Relaxed point defects in CoW31N48 (Cm)

Each is one defect in a periodic cell, named by the atoms that it adds and removes. Nearby atoms may have rearranged, and its site needn't be the most stable one. Unless it was free, the lattice is the bulk crystal's, which may come from another functional.

One N vacancy (CoN47W31), relaxed in r2SCAN:
79
Lattice="-4.9956 -8.6052 -0.0036 -4.9956 8.6052 -0.0036 3.3715 0 -10.0944" pbc="T T T"
W -6.627 0 -10.064
W 0.875 4.296 -10.088
W -1.587 -5.764 -9.954
W -1.586 -2.851 -9.973
W -4.087 -1.455 -9.964
W 0.912 -1.449 -9.961
W 0.915 1.448 -9.959
W -4.092 1.458 -9.962
W -1.586 2.85 -9.975
W -1.585 5.759 -9.956
N -3.295 -2.95 -8.752
N -5.779 -1.37 -8.783
N -0.807 -1.357 -8.763
N 1.794 -0.008 -8.758
N -5.785 1.35 -8.766
N -0.808 1.357 -8.763
N -3.296 2.948 -8.762
N -3.301 5.661 -8.751
N -3.299 -5.667 -8.746
N -0.706 -4.296 -8.747
N -3.208 0.001 -8.748
N -0.705 4.291 -8.739
Co -6.534 -0.086 -7.528
W -4.106 -4.297 -7.364
W -1.61 0.005 -7.372
W -4.109 4.307 -7.367
N -4.929 -2.86 -6.261
N 0.064 -2.871 -6.258
N -2.426 -1.435 -6.259
N 0.019 0.008 -6.261
N -2.42 1.441 -6.263
N -4.942 2.855 -6.266
N -2.509 -4.327 -6.219
N -5.096 0.018 -6.21
N 0.099 2.861 -6.224
N -2.498 4.302 -6.237
N -2.379 7.247 -6.229
W -0.828 -4.314 -5.052
W -8.274 0.007 -5.114
W -3.336 0.002 -5.08
W -5.786 1.439 -4.954
W -0.821 4.306 -5.047
W -3.297 -5.728 -4.874
W -3.285 -2.843 -4.93
W -5.795 -1.429 -4.924
W -0.779 -1.449 -4.942
W -0.769 1.446 -4.936
W -3.285 2.853 -4.935
W -3.278 5.763 -4.949
N -4.987 -5.66 -3.69
N -2.408 -4.289 -3.676
N -4.99 -2.943 -3.707
N -7.5 -1.338 -3.729
N -2.491 -1.345 -3.722
N -4.902 0.02 -3.704
N 0.122 -0.004 -3.725
N -7.487 1.371 -3.736
N -2.492 1.354 -3.727
N -4.985 2.942 -3.711
N -2.406 4.307 -3.698
N -4.987 5.664 -3.723
W -8.297 0.022 -2.358
W -5.796 -4.291 -2.338
W -3.282 0.005 -2.346
W -5.779 4.304 -2.338
N -4.112 -7.173 -1.189
N -4.189 -4.305 -1.179
N -6.604 -2.871 -1.191
N -1.596 -2.866 -1.192
N -4.1 -1.428 -1.2
N -6.696 0.005 -1.182
N -1.684 0.001 -1.183
N -4.096 1.432 -1.196
N -6.597 2.877 -1.198
N -1.6 2.868 -1.187
N -4.179 4.306 -1.177
N -4.103 7.187 -1.193
W -2.498 -4.298 -0.003
W -5.003 0.001 -0.009
